Relaxed surfaces of WRu7 (P-6m2)

Miller indices refer to the conventional cell with roughly a = 5.5 Å, c = 4.3 Å. A slab's termination, or an adsorbate's site, needn't be the most stable one. Unless it was free, the lattice is the bulk crystal's, which may come from another functional.

A (0001) slab with H added as an adsorbate (HRu42W6), relaxed in RPBE with the first 24 atoms held:
49
Lattice="0 9.5273 0 -8.2509 4.7637 0 0 0 21.263" pbc="T T F"
Ru -1.357 0.783 6.224
Ru -5.501 3.176 6.227
Ru -2.75 3.197 6.224
Ru 0 3.176 6.227
Ru -6.894 5.547 6.224
Ru -4.107 5.547 6.224
Ru -1.393 5.547 6.224
Ru -2.75 7.939 6.227
Ru -5.501 7.96 6.224
Ru 0 7.96 6.224
Ru -6.858 10.311 6.224
Ru -4.144 10.311 6.224
W 0 0 8.294
Ru -4.153 2.398 8.294
Ru -1.348 2.398 8.294
Ru -5.501 4.732 8.294
Ru 0 4.732 8.294
W -2.75 4.764 8.294
Ru -6.903 7.161 8.294
Ru -4.098 7.161 8.294
Ru -1.402 7.161 8.294
W -5.501 9.527 8.294
Ru -2.75 9.496 8.294
Ru -6.848 11.925 8.294
Ru -5.499 3.179 10.532
Ru -2.753 3.174 10.514
Ru -6.874 5.557 10.507
Ru -4.126 5.557 10.51
Ru -1.375 5.56 10.507
Ru -8.25 7.94 10.534
Ru -5.504 7.932 10.522
Ru -2.747 7.939 10.532
Ru -0.001 7.939 10.51
Ru -6.884 10.322 10.522
Ru -4.117 10.326 10.5
Ru -1.378 10.32 10.514
Ru -1.377 2.381 12.621
W -8.25 4.771 12.552
Ru -5.495 4.758 12.62
W -2.744 4.761 12.552
Ru -0.017 4.752 12.644
Ru -6.894 7.137 12.644
Ru -4.105 7.143 12.62
Ru -1.377 7.153 12.62
W -5.495 9.531 12.562
Ru -2.756 9.511 12.621
Ru -6.867 11.928 12.62
Ru -4.143 11.912 12.621
H -6.959 8.686 13.736

A (0001) slab with H added as an adsorbate (HRu42W6), relaxed in RPBE with the first 24 atoms held:
49
Lattice="0 9.5273 0 -8.2509 4.7637 0 0 0 21.263" pbc="T T F"
Ru -1.357 0.783 6.224
Ru -5.501 3.176 6.227
Ru -2.75 3.197 6.224
Ru 0 3.176 6.227
Ru -6.894 5.547 6.224
Ru -4.107 5.547 6.224
Ru -1.393 5.547 6.224
Ru -2.75 7.939 6.227
Ru -5.501 7.96 6.224
Ru 0 7.96 6.224
Ru -6.858 10.311 6.224
Ru -4.144 10.311 6.224
W 0 0 8.294
Ru -4.153 2.398 8.294
Ru -1.348 2.398 8.294
Ru -5.501 4.732 8.294
Ru 0 4.732 8.294
W -2.75 4.764 8.294
Ru -6.903 7.161 8.294
Ru -4.098 7.161 8.294
Ru -1.402 7.161 8.294
W -5.501 9.527 8.294
Ru -2.75 9.496 8.294
Ru -6.848 11.925 8.294
Ru -1.377 0.796 10.512
Ru -5.497 3.173 10.526
Ru -2.75 3.173 10.51
Ru 0 3.174 10.534
Ru -6.874 5.559 10.512
Ru -4.129 5.555 10.513
Ru -1.376 5.557 10.509
Ru -5.501 7.936 10.51
Ru -2.753 7.937 10.526
Ru 0 7.926 10.514
Ru -6.875 10.32 10.509
Ru -4.122 10.319 10.513
W 0 0.016 12.562
Ru -1.365 2.376 12.62
Ru 0 4.741 12.618
Ru -5.484 4.756 12.621
W -2.748 4.768 12.552
Ru -6.886 7.139 12.62
Ru -4.116 7.149 12.616
Ru -1.406 7.143 12.649
W -5.503 9.532 12.552
Ru -2.767 9.519 12.621
Ru -6.845 11.907 12.649
Ru -4.135 11.912 12.616
H 0 7.841 13.713

A (0001) slab with H added as an adsorbate (HRu42W6), relaxed in RPBE with the first 24 atoms held:
49
Lattice="0 9.5273 0 -8.2509 4.7637 0 0 0 21.263" pbc="T T F"
Ru -4.132 2.386 6.178
Ru -1.369 2.386 6.178
Ru -5.501 4.756 6.178
Ru 0 4.756 6.178
Ru -6.882 7.149 6.178
Ru -4.119 7.149 6.178
Ru -1.382 7.149 6.178
Ru -2.75 9.52 6.178
Ru -6.869 11.913 6.178
W 0 0 6.261
W -2.75 4.764 6.261
W -5.501 9.527 6.261
Ru -1.394 0.805 8.294
Ru -5.501 3.176 8.294
Ru -2.75 3.154 8.294
Ru 0 3.176 8.294
Ru -6.857 5.568 8.294
Ru -4.144 5.568 8.294
Ru -1.356 5.568 8.294
Ru -5.501 7.918 8.294
Ru -2.75 7.939 8.294
Ru 0 7.918 8.294
Ru -6.895 10.332 8.294
Ru -4.107 10.332 8.294
Ru -4.152 2.397 10.518
Ru -1.357 2.392 10.496
Ru -5.501 4.733 10.518
Ru 0 4.743 10.496
W -2.753 4.765 10.531
Ru -6.894 7.156 10.496
Ru -4.099 7.161 10.518
Ru -1.402 7.16 10.518
W -5.498 9.529 10.531
Ru -2.75 9.497 10.518
W 0 9.524 10.531
Ru -6.849 11.924 10.518
Ru -5.501 3.176 12.585
Ru -2.757 3.189 12.582
Ru 0 3.176 12.59
Ru -6.884 5.545 12.582
Ru -4.108 5.547 12.589
Ru -1.39 5.557 12.582
Ru -2.75 7.939 12.585
Ru -5.494 7.953 12.582
Ru 0 7.96 12.589
Ru -6.861 10.32 12.582
Ru -4.143 10.311 12.589
Ru -1.367 10.309 12.582
H 0 3.176 14.24

A (0001) slab with CH3 added as an adsorbate (CH3Ru42W6), relaxed in RPBE with the first 24 atoms held:
52
Lattice="0 9.5273 0 -8.2509 4.7637 0 0 0 21.263" pbc="T T F"
Ru -1.357 0.783 6.224
Ru -5.501 3.176 6.227
Ru -2.75 3.197 6.224
Ru 0 3.176 6.227
Ru -6.894 5.547 6.224
Ru -4.107 5.547 6.224
Ru -1.393 5.547 6.224
Ru -2.75 7.939 6.227
Ru -5.501 7.96 6.224
Ru 0 7.96 6.224
Ru -6.858 10.311 6.224
Ru -4.144 10.311 6.224
W 0 0 8.294
Ru -4.153 2.398 8.294
Ru -1.348 2.398 8.294
Ru -5.501 4.732 8.294
Ru 0 4.732 8.294
W -2.75 4.764 8.294
Ru -6.903 7.161 8.294
Ru -4.098 7.161 8.294
Ru -1.402 7.161 8.294
W -5.501 9.527 8.294
Ru -2.75 9.496 8.294
Ru -6.848 11.925 8.294
Ru -1.387 0.801 10.493
Ru -5.496 3.173 10.537
Ru -2.748 3.176 10.515
Ru -0.001 3.177 10.532
Ru -6.871 5.559 10.522
Ru -4.128 5.558 10.509
Ru -1.375 5.555 10.507
Ru -5.499 7.94 10.507
Ru -2.751 7.939 10.532
Ru -6.877 10.323 10.509
Ru -4.124 10.319 10.514
Ru -8.25 12.698 10.522
Ru -4.096 2.365 12.618
Ru -1.355 2.387 12.616
W -8.221 4.746 12.58
W -2.76 4.759 12.551
Ru -0.014 4.752 12.616
Ru -1.416 7.119 12.613
Ru -6.874 7.193 12.613
Ru -4.123 7.164 12.616
W -5.501 9.538 12.551
Ru -2.745 9.507 12.616
Ru -5.502 4.743 12.655
Ru -6.858 11.92 12.655
C -6.868 13.491 14.394
H -5.967 4.469 14.826
H -6.852 12.459 14.825
H -7.75 13.998 14.857

A (0001) slab with CH3 added as an adsorbate (CH3Ru42W6), relaxed in RPBE with the first 24 atoms held:
52
Lattice="0 9.5273 0 -8.2509 4.7637 0 0 0 21.263" pbc="T T F"
Ru -1.357 0.783 6.224
Ru -5.501 3.176 6.227
Ru -2.75 3.197 6.224
Ru 0 3.176 6.227
Ru -6.894 5.547 6.224
Ru -4.107 5.547 6.224
Ru -1.393 5.547 6.224
Ru -2.75 7.939 6.227
Ru -5.501 7.96 6.224
Ru 0 7.96 6.224
Ru -6.858 10.311 6.224
Ru -4.144 10.311 6.224
W 0 0 8.294
Ru -4.153 2.398 8.294
Ru -1.348 2.398 8.294
Ru -5.501 4.732 8.294
Ru 0 4.732 8.294
W -2.75 4.764 8.294
Ru -6.903 7.161 8.294
Ru -4.098 7.161 8.294
Ru -1.402 7.161 8.294
W -5.501 9.527 8.294
Ru -2.75 9.496 8.294
Ru -6.848 11.925 8.294
Ru -1.385 0.799 10.491
Ru -5.505 3.178 10.533
Ru -2.745 3.173 10.513
Ru -0.003 3.179 10.531
Ru -6.873 5.561 10.512
Ru -4.126 5.556 10.51
Ru -1.373 5.56 10.509
Ru -5.501 7.936 10.509
Ru -2.755 7.94 10.531
Ru -0.002 7.936 10.513
Ru -6.874 10.322 10.51
Ru -4.121 10.318 10.513
Ru -4.166 2.405 12.611
W -8.234 4.753 12.577
Ru -5.509 4.756 12.618
W -2.743 4.753 12.554
Ru -4.117 7.139 12.615
Ru -1.401 7.105 12.609
Ru -6.854 7.187 12.609
Ru -8.241 9.523 12.614
W -5.488 9.526 12.555
Ru -6.874 11.92 12.618
Ru -1.369 2.397 12.666
Ru -2.761 9.513 12.666
C -1.354 10.306 14.351
H -1.383 1.826 14.761
H -2.276 9.815 14.767
H -0.498 9.81 14.865

A (0001) slab with CH3 added as an adsorbate (CH3Ru42W6), relaxed in RPBE with the first 24 atoms held:
52
Lattice="0 9.5273 0 -8.2509 4.7637 0 0 0 21.263" pbc="T T F"
Ru -1.357 0.783 6.224
Ru -5.501 3.176 6.227
Ru -2.75 3.197 6.224
Ru 0 3.176 6.227
Ru -6.894 5.547 6.224
Ru -4.107 5.547 6.224
Ru -1.393 5.547 6.224
Ru -2.75 7.939 6.227
Ru -5.501 7.96 6.224
Ru 0 7.96 6.224
Ru -6.858 10.311 6.224
Ru -4.144 10.311 6.224
W 0 0 8.294
Ru -4.153 2.398 8.294
Ru -1.348 2.398 8.294
Ru -5.501 4.732 8.294
Ru 0 4.732 8.294
W -2.75 4.764 8.294
Ru -6.903 7.161 8.294
Ru -4.098 7.161 8.294
Ru -1.402 7.161 8.294
W -5.501 9.527 8.294
Ru -2.75 9.496 8.294
Ru -6.848 11.925 8.294
Ru -1.375 0.794 10.516
Ru -5.505 3.178 10.524
Ru -2.749 3.175 10.516
Ru -6.872 5.555 10.511
Ru -4.125 5.562 10.511
Ru -1.375 5.561 10.511
Ru -8.247 7.942 10.525
Ru -5.504 7.938 10.511
Ru -2.751 7.935 10.525
Ru -6.879 10.319 10.511
Ru -4.124 10.321 10.516
Ru -8.247 12.701 10.511
W -8.226 4.749 12.542
W -2.75 4.792 12.542
W -5.525 9.513 12.542
Ru -5.505 4.759 12.618
Ru -4.119 7.144 12.619
Ru -1.38 7.144 12.619
Ru -6.877 7.151 12.619
Ru -8.246 9.523 12.619
Ru -6.874 11.915 12.618
Ru -4.122 2.38 12.659
Ru -1.376 2.377 12.661
Ru -2.747 9.53 12.661
C -2.76 1.593 14.377
H -3.659 2.112 14.803
H -1.873 2.113 14.823
H -2.766 10.093 14.823

A (0001) slab with CH3 added as an adsorbate (CH3Ru42W6), relaxed in RPBE with the first 24 atoms held:
52
Lattice="0 9.5273 0 -8.2509 4.7637 0 0 0 21.263" pbc="T T F"
Ru -1.357 0.783 6.224
Ru -5.501 3.176 6.227
Ru -2.75 3.197 6.224
Ru 0 3.176 6.227
Ru -6.894 5.547 6.224
Ru -4.107 5.547 6.224
Ru -1.393 5.547 6.224
Ru -2.75 7.939 6.227
Ru -5.501 7.96 6.224
Ru 0 7.96 6.224
Ru -6.858 10.311 6.224
Ru -4.144 10.311 6.224
W 0 0 8.294
Ru -4.153 2.398 8.294
Ru -1.348 2.398 8.294
Ru -5.501 4.732 8.294
Ru 0 4.732 8.294
W -2.75 4.764 8.294
Ru -6.903 7.161 8.294
Ru -4.098 7.161 8.294
Ru -1.402 7.161 8.294
W -5.501 9.527 8.294
Ru -2.75 9.496 8.294
Ru -6.848 11.925 8.294
Ru -1.364 0.788 10.516
Ru -5.507 3.179 10.526
Ru -2.747 3.18 10.512
Ru 0 3.168 10.526
Ru -6.887 5.551 10.516
Ru -4.123 5.553 10.512
Ru -1.38 5.558 10.512
Ru -5.504 7.944 10.512
Ru -2.744 7.943 10.526
Ru 0 7.952 10.516
Ru -6.871 10.322 10.512
Ru -4.128 10.316 10.512
Ru -4.136 2.388 12.615
Ru -1.388 2.404 12.608
Ru -5.475 4.764 12.608
W -2.75 4.764 12.563
Ru 0 4.752 12.615
Ru -1.388 7.124 12.608
Ru -6.863 7.167 12.608
Ru -4.115 7.151 12.615
W -5.501 9.527 12.563
Ru -2.776 9.527 12.608
Ru -6.863 11.887 12.608
W 0 0 12.691
C 0 0 14.898
H 0 1.026 15.306
H -7.363 4.251 15.306
H -0.888 9.015 15.306

A (0001) slab with CO added as an adsorbate (CORu42W6), relaxed in RPBE with the first 24 atoms held:
50
Lattice="0 9.5273 0 -8.2509 4.7637 0 0 0 21.263" pbc="T T F"
Ru -1.357 0.783 6.224
Ru -5.501 3.176 6.227
Ru -2.75 3.197 6.224
Ru 0 3.176 6.227
Ru -6.894 5.547 6.224
Ru -4.107 5.547 6.224
Ru -1.393 5.547 6.224
Ru -2.75 7.939 6.227
Ru -5.501 7.96 6.224
Ru 0 7.96 6.224
Ru -6.858 10.311 6.224
Ru -4.144 10.311 6.224
W 0 0 8.294
Ru -4.153 2.398 8.294
Ru -1.348 2.398 8.294
Ru -5.501 4.732 8.294
Ru 0 4.732 8.294
W -2.75 4.764 8.294
Ru -6.903 7.161 8.294
Ru -4.098 7.161 8.294
Ru -1.402 7.161 8.294
W -5.501 9.527 8.294
Ru -2.75 9.496 8.294
Ru -6.848 11.925 8.294
Ru -1.374 0.797 10.514
Ru -5.491 3.181 10.516
Ru -2.751 3.176 10.523
Ru 0 3.181 10.54
Ru -6.873 5.555 10.507
Ru -4.126 5.558 10.523
Ru -1.371 5.56 10.515
Ru -5.497 7.939 10.514
Ru -2.746 7.937 10.54
Ru -6.879 10.328 10.494
Ru -4.127 10.325 10.507
Ru -8.247 12.696 10.494
W -8.247 4.762 12.542
W -5.5 9.531 12.542
Ru -4.101 2.407 12.617
Ru -1.355 2.379 12.617
Ru -0.01 4.739 12.619
Ru -5.467 4.773 12.617
W -2.747 4.766 12.558
Ru -6.881 7.143 12.624
Ru -1.402 7.149 12.619
Ru -4.117 7.164 12.617
Ru -2.756 9.524 12.624
Ru -6.864 11.916 12.803
C -6.827 11.944 14.69
O -6.812 11.958 15.857

A (0001) slab with CO added as an adsorbate (CORu42W6), relaxed in RPBE with the first 24 atoms held:
50
Lattice="0 9.5273 0 -8.2509 4.7637 0 0 0 21.263" pbc="T T F"
Ru -4.132 2.386 6.178
Ru -1.369 2.386 6.178
Ru -5.501 4.756 6.178
Ru 0 4.756 6.178
Ru -6.882 7.149 6.178
Ru -4.119 7.149 6.178
Ru -1.382 7.149 6.178
Ru -2.75 9.52 6.178
Ru -6.869 11.913 6.178
W 0 0 6.261
W -2.75 4.764 6.261
W -5.501 9.527 6.261
Ru -1.394 0.805 8.294
Ru -5.501 3.176 8.294
Ru -2.75 3.154 8.294
Ru 0 3.176 8.294
Ru -6.857 5.568 8.294
Ru -4.144 5.568 8.294
Ru -1.356 5.568 8.294
Ru -5.501 7.918 8.294
Ru -2.75 7.939 8.294
Ru 0 7.918 8.294
Ru -6.895 10.332 8.294
Ru -4.107 10.332 8.294
W 0 0.004 10.53
Ru -4.149 2.398 10.517
Ru -1.362 2.389 10.484
Ru -5.502 4.735 10.517
Ru 0 4.749 10.484
W -2.747 4.762 10.53
Ru -6.889 7.153 10.485
Ru -4.101 7.161 10.517
Ru -1.401 7.158 10.517
W -5.504 9.525 10.53
Ru -2.748 9.499 10.517
Ru -6.85 11.922 10.517
Ru -5.5 3.176 12.575
Ru -2.766 3.187 12.58
Ru -6.878 5.538 12.58
Ru -4.108 5.548 12.585
Ru -1.393 5.566 12.58
Ru -2.75 7.939 12.575
Ru -5.485 7.951 12.58
Ru 0 7.959 12.585
Ru -6.858 10.329 12.58
Ru -4.142 10.312 12.585
Ru -1.373 10.302 12.58
Ru 0 3.176 12.722
C -8.25 7.939 14.612
O 0 3.176 15.779

A (0001) slab with CO added as an adsorbate (CORu42W6), relaxed in RPBE with the first 24 atoms held:
50
Lattice="0 9.5273 0 -8.2509 4.7637 0 0 0 21.263" pbc="T T F"
Ru -1.357 0.783 6.224
Ru -5.501 3.176 6.227
Ru -2.75 3.197 6.224
Ru 0 3.176 6.227
Ru -6.894 5.547 6.224
Ru -4.107 5.547 6.224
Ru -1.393 5.547 6.224
Ru -2.75 7.939 6.227
Ru -5.501 7.96 6.224
Ru 0 7.96 6.224
Ru -6.858 10.311 6.224
Ru -4.144 10.311 6.224
W 0 0 8.294
Ru -4.153 2.398 8.294
Ru -1.348 2.398 8.294
Ru -5.501 4.732 8.294
Ru 0 4.732 8.294
W -2.75 4.764 8.294
Ru -6.903 7.161 8.294
Ru -4.098 7.161 8.294
Ru -1.402 7.161 8.294
W -5.501 9.527 8.294
Ru -2.75 9.496 8.294
Ru -6.848 11.925 8.294
Ru -1.379 0.796 10.512
Ru -5.501 3.176 10.539
Ru -2.753 3.174 10.506
Ru 0 3.176 10.526
Ru -6.874 5.556 10.506
Ru -4.128 5.556 10.505
Ru -1.372 5.559 10.511
Ru -5.501 7.935 10.512
Ru -2.751 7.939 10.526
Ru -6.876 10.324 10.506
Ru -4.126 10.324 10.506
Ru -8.249 12.701 10.506
W -2.725 4.778 12.546
W -5.501 9.496 12.546
W -0.027 9.542 12.546
Ru -1.366 2.395 12.615
Ru -6.894 7.146 12.615
Ru -4.109 7.146 12.615
Ru -1.386 7.159 12.615
Ru -8.244 9.511 12.615
Ru -2.758 9.511 12.615
Ru -4.115 2.375 12.688
Ru -5.501 4.775 12.689
Ru -6.887 11.902 12.688
C -5.503 12.703 14.085
O -5.502 12.7 15.288
